Relaxed structures: Si0.8125Ge0.1875/Si0.375Ge0.625 on Si0.75Ge0.25(001)

Each layer is strained to the substrate's lattice, and an alloy is one quasirandom cell.

A superlattice of the two layers (Ge37Si59), relaxed in r2SCAN:
96
Lattice="7.7584 0 0 0 7.7584 0 0 0 33.2022" pbc="T T T"
Si 3.903 3.91 0.659
Si 7.732 3.885 0.677
Si 3.849 7.729 0.67
Si 0.028 7.753 0.688
Ge 1.943 3.878 2.044
Si 5.813 3.914 2.03
Ge 5.814 7.721 2.031
Si 1.944 0 2.058
Si 1.947 1.918 3.429
Ge 5.811 1.965 3.421
Si 1.941 5.839 3.428
Si 5.817 5.794 3.431
Si 0.023 1.94 4.784
Si 3.856 1.94 4.805
Si 3.881 5.817 4.779
Si 7.756 5.817 4.767
Si 0.004 3.884 6.121
Si 3.877 3.886 6.141
Si 3.884 7.75 6.14
Si 7.755 7.752 6.119
Si 5.829 0 7.485
Si 1.932 3.906 7.468
Si 5.829 3.879 7.485
Si 1.932 7.731 7.468
Ge 1.914 1.943 8.833
Si 5.845 1.936 8.835
Si 1.914 5.815 8.832
Si 5.845 5.822 8.833
Ge 3.906 1.941 10.236
Si 7.735 1.941 10.232
Si 0.003 5.818 10.205
Ge 3.876 5.818 10.207
Si 3.901 3.888 11.613
Si 7.737 3.887 11.567
Si 0.023 7.752 11.562
Si 3.856 7.751 11.608
Si 5.829 3.907 12.948
Ge 5.829 7.73 12.944
Ge 1.93 3.88 12.971
Si 1.929 7.757 12.958
Si 1.932 1.908 14.34
Ge 5.828 1.964 14.345
Si 1.934 5.85 14.344
Si 5.826 5.796 14.337
Si 0.028 1.933 15.724
Si 3.852 1.933 15.702
Si 3.886 5.825 15.679
Si 7.753 5.825 15.691
Si 0.012 3.891 17.034
Si 3.869 3.885 17.019
Si 3.904 7.753 17.047
Si 7.735 7.747 17.062
Si 5.815 0.017 18.424
Ge 1.945 3.918 18.427
Ge 5.815 3.861 18.408
Ge 1.945 7.72 18.433
Ge 1.938 1.945 19.832
Si 5.819 1.918 19.798
Ge 5.793 5.841 19.835
Si 1.965 5.814 19.867
Ge 3.915 1.942 21.224
Ge 7.721 1.942 21.234
Ge 0.022 5.815 21.248
Si 3.859 5.815 21.239
Ge 3.875 7.737 22.641
Ge 0.004 0.005 22.682
Ge 3.905 3.9 22.662
Ge 7.731 3.874 22.702
Ge 1.953 0.029 24.117
Ge 1.952 3.852 24.117
Si 5.805 3.886 24.094
Ge 5.805 7.751 24.093
Si 1.97 1.938 25.536
Ge 5.787 1.967 25.505
Ge 1.966 5.822 25.543
Ge 5.79 5.791 25.513
Ge 0.021 1.941 26.923
Si 3.859 1.941 26.921
Si 3.892 5.818 26.946
Ge 7.745 5.819 26.949
Si 3.904 0.007 28.279
Si 7.733 0.004 28.329
Si 0 3.877 28.318
Si 3.879 3.875 28.269
Si 5.806 0.028 29.673
Ge 1.953 3.908 29.679
Ge 5.806 3.85 29.685
Ge 1.952 7.731 29.678
Ge 1.945 1.943 31.093
Si 5.811 1.908 31.074
Si 1.969 5.817 31.1
Ge 5.787 5.852 31.083
Ge 3.909 1.934 32.509
Ge 7.726 1.934 32.499
Ge 0.027 5.824 32.486
Si 3.854 5.824 32.493
